Relaxed surfaces of GeCoFe6 (P4/mmm)

Miller indices refer to the conventional cell with roughly a = 4.0 Å, c = 5.7 Å. A slab's termination, or an adsorbate's site, needn't be the most stable one. Unless it was free, the lattice is the bulk crystal's, which may come from another functional.

A (001) slab (2 Co, 12 Fe and 2 Ge atoms, net moment 34 μB), relaxed in RPBE with the first 8 atoms held:
16
Lattice="4.0512 0 0 0 4.0512 0 0 0 24.4256" pbc="T T F"
Ge 0 0 5.802
Fe 2.026 2.026 5.919
Fe 2.026 0 7.324
Fe 0 2.026 7.324
Fe 0 0 8.773
Co 2.026 2.026 8.773
Fe 2.026 0 10.199
Fe 0 2.026 10.199
Ge 0 0 11.71
Fe 2.026 2.026 11.733
Fe 2.026 0 13.253
Fe 0 2.026 13.253
Fe 0 0 14.699
Co 2.026 2.026 14.718
Fe 2.026 0 16.102
Fe 0 2.026 16.102

A (001) slab with H added as an adsorbate (8 Co, 48 Fe, 8 Ge and 1 H atoms, net moment 136.3 μB), relaxed in RPBE with the first 32 atoms held:
65
Lattice="8.1024 0 0 0 8.1024 0 0 0 24.4256" pbc="T T F"
Ge 0 0 5.802
Ge 4.051 0 5.802
Ge 0 4.051 5.802
Ge 4.051 4.051 5.802
Fe 2.026 2.026 5.919
Fe 6.077 2.026 5.919
Fe 2.026 6.077 5.919
Fe 6.077 6.077 5.919
Fe 2.026 0 7.324
Fe 6.077 0 7.324
Fe 0 2.026 7.324
Fe 4.051 2.026 7.324
Fe 2.026 4.051 7.324
Fe 6.077 4.051 7.324
Fe 0 6.077 7.324
Fe 4.051 6.077 7.324
Fe 0 0 8.773
Fe 4.051 0 8.773
Co 2.026 2.026 8.773
Co 6.077 2.026 8.773
Fe 0 4.051 8.773
Fe 4.051 4.051 8.773
Co 2.026 6.077 8.773
Co 6.077 6.077 8.773
Fe 2.026 0 10.199
Fe 6.077 0 10.199
Fe 0 2.026 10.199
Fe 4.051 2.026 10.199
Fe 2.026 4.051 10.199
Fe 6.077 4.051 10.199
Fe 0 6.077 10.199
Fe 4.051 6.077 10.199
Fe 2.027 2.027 11.734
Fe 6.08 2.026 11.736
Ge 4.049 4.049 11.713
Ge 8.099 4.047 11.723
Fe 2.026 6.08 11.736
Fe 6.08 6.08 11.737
Ge 4.047 8.099 11.723
Ge 8.096 8.096 11.713
Fe 2.005 0 13.263
Fe 6.074 0.003 13.269
Fe 0 2.005 13.263
Fe 4.06 2.024 13.255
Fe 2.024 4.06 13.255
Fe 6.068 4.059 13.259
Fe 0.003 6.074 13.269
Fe 4.059 6.068 13.259
Co 2.043 2.043 14.698
Co 6.078 2.044 14.716
Fe 4.046 4.046 14.703
Fe 8.095 4.033 14.691
Co 2.044 6.078 14.716
Co 6.08 6.08 14.725
Fe 4.033 8.095 14.691
Fe 8.086 8.086 14.741
Fe 1.977 0.093 16.129
Fe 5.961 0.089 16.12
Fe 0.093 1.977 16.129
Fe 4.092 1.963 16.117
Fe 1.963 4.092 16.117
Fe 6.039 4.103 16.116
Fe 0.089 5.961 16.12
Fe 4.103 6.039 16.116
H 0.093 0.093 16.526

A (001) slab with H added as an adsorbate (8 Co, 48 Fe, 8 Ge and 1 H atoms, net moment 136.8 μB), relaxed in RPBE with the first 32 atoms held:
65
Lattice="8.1024 0 0 0 8.1024 0 0 0 24.4256" pbc="T T F"
Ge 0 0 5.802
Ge 4.051 0 5.802
Ge 0 4.051 5.802
Ge 4.051 4.051 5.802
Fe 2.026 2.026 5.919
Fe 6.077 2.026 5.919
Fe 2.026 6.077 5.919
Fe 6.077 6.077 5.919
Fe 2.026 0 7.324
Fe 6.077 0 7.324
Fe 0 2.026 7.324
Fe 4.051 2.026 7.324
Fe 2.026 4.051 7.324
Fe 6.077 4.051 7.324
Fe 0 6.077 7.324
Fe 4.051 6.077 7.324
Fe 0 0 8.773
Fe 4.051 0 8.773
Co 2.026 2.026 8.773
Co 6.077 2.026 8.773
Fe 0 4.051 8.773
Fe 4.051 4.051 8.773
Co 2.026 6.077 8.773
Co 6.077 6.077 8.773
Fe 2.026 0 10.199
Fe 6.077 0 10.199
Fe 0 2.026 10.199
Fe 4.051 2.026 10.199
Fe 2.026 4.051 10.199
Fe 6.077 4.051 10.199
Fe 0 6.077 10.199
Fe 4.051 6.077 10.199
Fe 2.028 2.028 11.731
Fe 6.079 2.026 11.738
Ge 8.101 4.047 11.721
Ge 4.053 4.053 11.712
Fe 2.026 6.079 11.738
Fe 6.075 6.075 11.741
Ge 4.047 8.101 11.721
Ge 8.101 8.101 11.72
Fe 4.064 2.032 13.258
Fe 8.1 2.02 13.265
Fe 2.032 4.064 13.258
Fe 6.069 4.055 13.268
Fe 4.055 6.069 13.268
Fe 8.098 6.064 13.262
Fe 2.02 8.1 13.265
Fe 6.064 8.098 13.262
Fe 4.032 0.004 14.702
Co 2.045 2.045 14.677
Co 6.091 2.026 14.734
Fe 0.004 4.032 14.702
Fe 4.051 4.051 14.726
Co 2.026 6.091 14.734
Fe 8.087 8.087 14.681
Co 6.074 6.074 14.75
Fe 6.041 0.056 16.103
Fe 4.053 1.977 16.122
Fe 6.103 4.022 16.101
Fe 1.977 4.053 16.122
Fe 0.056 6.041 16.103
Fe 4.022 6.103 16.101
Fe 1.932 0.133 16.181
Fe 0.133 1.932 16.181
H 1.069 1.069 17.348

A (001) slab with H added as an adsorbate (8 Co, 48 Fe, 8 Ge and 1 H atoms, net moment 137.3 μB), relaxed in RPBE with the first 32 atoms held:
65
Lattice="8.1024 0 0 0 8.1024 0 0 0 24.4256" pbc="T T F"
Ge 0 0 5.802
Ge 4.051 0 5.802
Ge 0 4.051 5.802
Ge 4.051 4.051 5.802
Fe 2.026 2.026 5.919
Fe 6.077 2.026 5.919
Fe 2.026 6.077 5.919
Fe 6.077 6.077 5.919
Fe 2.026 0 7.324
Fe 6.077 0 7.324
Fe 0 2.026 7.324
Fe 4.051 2.026 7.324
Fe 2.026 4.051 7.324
Fe 6.077 4.051 7.324
Fe 0 6.077 7.324
Fe 4.051 6.077 7.324
Fe 0 0 8.773
Fe 4.051 0 8.773
Co 2.026 2.026 8.773
Co 6.077 2.026 8.773
Fe 0 4.051 8.773
Fe 4.051 4.051 8.773
Co 2.026 6.077 8.773
Co 6.077 6.077 8.773
Fe 2.026 0 10.199
Fe 6.077 0 10.199
Fe 0 2.026 10.199
Fe 4.051 2.026 10.199
Fe 2.026 4.051 10.199
Fe 6.077 4.051 10.199
Fe 0 6.077 10.199
Fe 4.051 6.077 10.199
Ge 0.002 0.002 11.717
Ge 4.049 0.002 11.717
Fe 2.026 2.026 11.74
Fe 6.077 2.026 11.744
Ge 0.002 4.049 11.717
Ge 4.049 4.049 11.717
Fe 2.026 6.077 11.744
Fe 6.077 6.077 11.732
Fe 2.026 0.015 13.266
Fe 0.015 2.026 13.266
Fe 4.036 2.026 13.266
Fe 2.026 4.036 13.266
Fe 6.077 4.056 13.258
Fe 4.056 6.077 13.258
Fe 8.097 6.077 13.258
Fe 6.077 8.097 13.258
Co 6.077 2.026 14.71
Fe 4.061 4.061 14.701
Fe 8.092 4.061 14.701
Co 2.026 6.077 14.71
Co 6.077 6.077 14.731
Fe 4.061 8.092 14.701
Fe 8.092 8.092 14.701
Co 2.026 2.026 14.803
Fe 4.157 2.026 16.112
Fe 7.997 2.026 16.112
Fe 6.077 4.056 16.137
Fe 2.026 4.157 16.112
Fe 4.056 6.077 16.137
Fe 8.098 6.077 16.137
Fe 2.026 7.997 16.112
Fe 6.077 8.098 16.137
H 2.026 2.026 16.507

A (001) slab with N added as an adsorbate (8 Co, 48 Fe, 8 Ge and 1 N atoms, net moment 135.8 μB), relaxed in RPBE with the first 32 atoms held:
65
Lattice="8.1024 0 0 0 8.1024 0 0 0 24.4256" pbc="T T F"
Ge 0 0 5.802
Ge 4.051 0 5.802
Ge 0 4.051 5.802
Ge 4.051 4.051 5.802
Fe 2.026 2.026 5.919
Fe 6.077 2.026 5.919
Fe 2.026 6.077 5.919
Fe 6.077 6.077 5.919
Fe 2.026 0 7.324
Fe 6.077 0 7.324
Fe 0 2.026 7.324
Fe 4.051 2.026 7.324
Fe 2.026 4.051 7.324
Fe 6.077 4.051 7.324
Fe 0 6.077 7.324
Fe 4.051 6.077 7.324
Fe 0 0 8.773
Fe 4.051 0 8.773
Co 2.026 2.026 8.773
Co 6.077 2.026 8.773
Fe 0 4.051 8.773
Fe 4.051 4.051 8.773
Co 2.026 6.077 8.773
Co 6.077 6.077 8.773
Fe 2.026 0 10.199
Fe 6.077 0 10.199
Fe 0 2.026 10.199
Fe 4.051 2.026 10.199
Fe 2.026 4.051 10.199
Fe 6.077 4.051 10.199
Fe 0 6.077 10.199
Fe 4.051 6.077 10.199
Fe 2.026 2.026 11.728
Fe 6.077 2.026 11.738
Ge 4.054 4.054 11.716
Ge 8.099 4.054 11.716
Fe 2.026 6.077 11.738
Fe 6.077 6.077 11.745
Ge 4.054 8.099 11.716
Ge 8.099 8.099 11.716
Fe 4.073 2.026 13.246
Fe 8.08 2.026 13.246
Fe 2.026 4.073 13.246
Fe 2.026 8.08 13.246
Fe 6.077 4.059 13.269
Fe 4.059 6.077 13.269
Fe 8.095 6.077 13.269
Fe 6.077 8.095 13.269
Co 2.026 2.026 14.568
Fe 0.004 0.004 14.71
Fe 4.047 0.004 14.71
Fe 0.004 4.047 14.71
Fe 4.047 4.047 14.71
Co 6.077 2.026 14.756
Co 2.026 6.077 14.756
Co 6.077 6.077 14.763
Fe 2.026 0.095 16.15
Fe 6.077 0.056 16.113
Fe 0.095 2.026 16.15
Fe 3.956 2.026 16.15
Fe 2.026 3.956 16.15
Fe 6.077 3.996 16.113
Fe 0.056 6.077 16.113
Fe 3.996 6.077 16.113
N 2.026 2.026 16.595

A (001) slab (8 Co, 48 Fe and 8 Ge atoms, net moment 137.4 μB), relaxed in RPBE with the first 32 atoms held:
64
Lattice="8.1024 0 0 0 8.1024 0 0 0 24.4256" pbc="T T F"
Ge 0 0 5.802
Ge 4.051 0 5.802
Ge 0 4.051 5.802
Ge 4.051 4.051 5.802
Fe 2.026 2.026 5.919
Fe 6.077 2.026 5.919
Fe 2.026 6.077 5.919
Fe 6.077 6.077 5.919
Fe 2.026 0 7.324
Fe 6.077 0 7.324
Fe 0 2.026 7.324
Fe 4.051 2.026 7.324
Fe 2.026 4.051 7.324
Fe 6.077 4.051 7.324
Fe 0 6.077 7.324
Fe 4.051 6.077 7.324
Fe 0 0 8.773
Fe 4.051 0 8.773
Co 2.026 2.026 8.773
Co 6.077 2.026 8.773
Fe 0 4.051 8.773
Fe 4.051 4.051 8.773
Co 2.026 6.077 8.773
Co 6.077 6.077 8.773
Fe 2.026 0 10.199
Fe 6.077 0 10.199
Fe 0 2.026 10.199
Fe 4.051 2.026 10.199
Fe 2.026 4.051 10.199
Fe 6.077 4.051 10.199
Fe 0 6.077 10.199
Fe 4.051 6.077 10.199
Ge 0 0.001 11.717
Ge 4.051 0 11.715
Fe 2.026 2.026 11.737
Fe 6.077 2.026 11.737
Ge 0 4.052 11.716
Ge 4.051 4.051 11.715
Fe 2.026 6.077 11.737
Fe 6.077 6.077 11.737
Fe 2.028 0.001 13.262
Fe 6.075 0.001 13.262
Fe 0 2.028 13.262
Fe 4.051 2.027 13.263
Fe 2.027 4.052 13.263
Fe 6.076 4.052 13.263
Fe 0 6.076 13.262
Fe 4.051 6.077 13.263
Fe 0 0.001 14.704
Fe 4.051 0.001 14.711
Co 2.026 2.026 14.732
Co 6.076 2.026 14.732
Fe 0 4.052 14.71
Fe 4.051 4.053 14.711
Co 2.025 6.078 14.731
Co 6.077 6.078 14.731
Fe 2.019 0 16.117
Fe 6.084 0 16.117
Fe 0 2.019 16.116
Fe 4.051 2.024 16.117
Fe 2.023 4.052 16.117
Fe 6.08 4.052 16.117
Fe 0 6.086 16.118
Fe 4.051 6.081 16.117

A (001) slab with N added as an adsorbate (8 Co, 48 Fe, 8 Ge and 1 N atoms, net moment 136.2 μB), relaxed in RPBE with the first 32 atoms held:
65
Lattice="8.1024 0 0 0 8.1024 0 0 0 24.4256" pbc="T T F"
Ge 0 0 5.802
Ge 4.051 0 5.802
Ge 0 4.051 5.802
Ge 4.051 4.051 5.802
Fe 2.026 2.026 5.919
Fe 6.077 2.026 5.919
Fe 2.026 6.077 5.919
Fe 6.077 6.077 5.919
Fe 2.026 0 7.324
Fe 6.077 0 7.324
Fe 0 2.026 7.324
Fe 4.051 2.026 7.324
Fe 2.026 4.051 7.324
Fe 6.077 4.051 7.324
Fe 0 6.077 7.324
Fe 4.051 6.077 7.324
Fe 0 0 8.773
Fe 4.051 0 8.773
Co 2.026 2.026 8.773
Co 6.077 2.026 8.773
Fe 0 4.051 8.773
Fe 4.051 4.051 8.773
Co 2.026 6.077 8.773
Co 6.077 6.077 8.773
Fe 2.026 0 10.199
Fe 6.077 0 10.199
Fe 0 2.026 10.199
Fe 4.051 2.026 10.199
Fe 2.026 4.051 10.199
Fe 6.077 4.051 10.199
Fe 0 6.077 10.199
Fe 4.051 6.077 10.199
Ge 0 0 11.725
Ge 4.049 0 11.71
Fe 2.03 2.03 11.74
Fe 6.073 2.03 11.74
Ge 0 4.05 11.71
Ge 4.05 4.05 11.719
Fe 2.03 6.073 11.74
Fe 6.073 6.072 11.739
Fe 2.055 0.001 13.254
Fe 6.044 0 13.252
Fe 4.052 2.029 13.271
Fe 0.002 2.055 13.254
Fe 2.029 4.052 13.271
Fe 6.071 4.052 13.269
Fe 0.001 6.044 13.252
Fe 4.052 6.071 13.269
Fe 8.101 8.101 14.558
Co 2.032 2.032 14.738
Co 6.073 2.03 14.733
Fe 4.052 4.051 14.733
Fe 8.099 4.052 14.741
Co 2.03 6.073 14.734
Co 6.075 6.075 14.731
Fe 4.052 8.099 14.741
Fe 1.93 0.002 16.134
Fe 6.162 0.004 16.143
Fe 0.003 1.93 16.135
Fe 4.067 1.976 16.123
Fe 1.975 4.065 16.123
Fe 6.11 4.063 16.123
Fe 4.065 6.112 16.123
Fe 0.004 6.164 16.142
N 8.098 8.099 16.588

A (001) slab (8 Co, 48 Fe and 8 Ge atoms, net moment 136.9 μB), relaxed in RPBE with the first 32 atoms held:
64
Lattice="8.1024 0 0 0 8.1024 0 0 0 24.4256" pbc="T T F"
Ge 0 0 5.802
Ge 4.051 0 5.802
Ge 0 4.051 5.802
Ge 4.051 4.051 5.802
Fe 2.026 2.026 5.919
Fe 6.077 2.026 5.919
Fe 2.026 6.077 5.919
Fe 6.077 6.077 5.919
Fe 2.026 0 7.324
Fe 6.077 0 7.324
Fe 0 2.026 7.324
Fe 4.051 2.026 7.324
Fe 2.026 4.051 7.324
Fe 6.077 4.051 7.324
Fe 0 6.077 7.324
Fe 4.051 6.077 7.324
Fe 0 0 8.773
Fe 4.051 0 8.773
Co 2.026 2.026 8.773
Co 6.077 2.026 8.773
Fe 0 4.051 8.773
Fe 4.051 4.051 8.773
Co 2.026 6.077 8.773
Co 6.077 6.077 8.773
Fe 2.026 0 10.199
Fe 6.077 0 10.199
Fe 0 2.026 10.199
Fe 4.051 2.026 10.199
Fe 2.026 4.051 10.199
Fe 6.077 4.051 10.199
Fe 0 6.077 10.199
Fe 4.051 6.077 10.199
Fe 2.028 2.028 11.735
Fe 6.078 2.027 11.735
Ge 4.048 4.048 11.721
Ge 8.099 4.048 11.723
Fe 2.027 6.078 11.735
Fe 6.079 6.079 11.735
Ge 4.048 8.099 11.723
Ge 8.099 8.099 11.723
Fe 2.021 0.004 13.264
Fe 6.069 0.004 13.263
Fe 0.004 2.021 13.263
Fe 4.055 2.02 13.264
Fe 2.02 4.055 13.264
Fe 6.07 4.055 13.265
Fe 0.004 6.069 13.263
Fe 4.055 6.07 13.265
Co 2.035 2.035 14.72
Co 6.087 2.035 14.719
Fe 4.042 4.042 14.706
Fe 8.094 4.043 14.709
Co 2.035 6.087 14.72
Co 6.088 6.088 14.721
Fe 4.043 8.095 14.709
Fe 8.093 8.093 14.701
Fe 1.965 0.064 16.119
Fe 6.026 0.064 16.121
Fe 0.064 1.965 16.119
Fe 4.113 1.972 16.122
Fe 1.971 4.111 16.122
Fe 6.022 4.11 16.116
Fe 0.064 6.028 16.12
Fe 4.112 6.023 16.116
